Relaxed structures: Fm-3m Pb(110) on F-43m AlSb(110)

3 cells of Pb(110) on 2 of AlSb(110), with [1-1-2] along [001]; the film is strained by +1.4% and +1.4% in the plane and −1.7% along its normal. The learned potential PET-MAD placed the film on the substrate, for up to three pairs of terminations. DFT then relaxed up to 6 Å on each side of the interface, with the rest of the substrate held and the rest of the film rigid, and the same atoms of each slab alone.

The interface (Al22Pb21Sb22), relaxed in r2SCAN+rVV10:
65
Lattice="0 6.1652 0 -8.7189 0 0 0 0 48" pbc="T T F"
Sb -6.543 1.735 6.749
Sb -2.184 1.735 6.749
Al -4.366 0.486 7.559
Al -0.007 0.486 7.559
Al -6.537 3.056 9.077
Al -2.177 3.056 9.077
Sb -8.717 4.606 9.216
Sb -4.357 4.606 9.216
Sb -6.538 1.57 11.33
Sb -2.178 1.57 11.33
Al -4.36 0.02 11.375
Al -0.001 0.02 11.375
Al -6.539 3.083 13.532
Al -2.18 3.083 13.532
Sb -4.359 4.624 13.532
Sb 0 4.624 13.532
Al -4.359 0 15.712
Al 0 0 15.712
Sb -6.539 1.541 15.712
Sb -2.18 1.541 15.712
Al -6.539 3.083 17.892
Al -2.18 3.083 17.892
Sb -4.359 4.624 17.892
Sb 0 4.624 17.892
Al -4.359 0 20.071
Al 0 0 20.071
Sb -6.539 1.541 20.071
Sb -2.18 1.541 20.071
Al -6.539 3.083 22.251
Al -2.18 3.083 22.251
Sb -4.359 4.624 22.251
Sb 0 4.624 22.251
Al -8.699 0.038 24.395
Sb -2.195 1.518 24.404
Sb -6.513 1.566 24.447
Al -4.368 6.137 24.454
Sb -0.017 4.63 26.529
Al -6.551 3.114 26.637
Al -2.153 3.059 26.561
Sb -4.324 4.626 26.68
Sb -6.619 1.418 28.721
Al -4.261 0.182 28.751
Al -0.133 6.072 28.761
Sb -2.087 1.757 28.873
Pb -1.048 4.14 30.757
Pb -7.119 2.481 31.449
Pb -3.967 5.465 31.41
Pb -4.113 2.585 32.72
Pb -7.045 5.537 32.676
Pb -1.26 0.97 32.759
Pb -0.931 4.06 34.36
Pb -4.016 5.82 34.608
Pb -6.955 1.947 34.74
Pb -1.149 0.869 36.37
Pb -4.055 2.924 36.37
Pb -6.961 4.979 36.37
Pb -6.959 1.896 38.079
Pb -1.146 3.951 38.079
Pb -4.052 6.006 38.079
Pb -1.155 0.869 39.903
Pb -4.061 2.924 39.903
Pb -6.968 4.979 39.903
Pb -6.958 1.892 41.34
Pb -1.146 3.947 41.34
Pb -4.052 6.002 41.34

The strained slab of Fm-3m Pb(110) alone (Pb21), relaxed in r2SCAN+rVV10:
21
Lattice="0 6.1652 0 -8.7189 0 0 0 0 23.04" pbc="T T F"
Pb -6.967 1.952 6.598
Pb -1.154 4.007 6.598
Pb -4.06 6.062 6.598
Pb -1.154 0.924 7.953
Pb -4.061 2.979 7.953
Pb -6.967 5.034 7.953
Pb -6.963 1.949 9.802
Pb -1.15 4.004 9.802
Pb -4.056 6.059 9.802
Pb -1.154 0.923 11.536
Pb -4.06 2.978 11.536
Pb -6.967 5.033 11.536
Pb -6.964 1.95 13.245
Pb -1.152 4.005 13.245
Pb -4.058 6.06 13.245
Pb -1.161 0.923 15.069
Pb -4.067 2.978 15.069
Pb -6.973 5.033 15.069
Pb -6.964 1.946 16.506
Pb -1.151 4.001 16.506
Pb -4.058 6.056 16.506
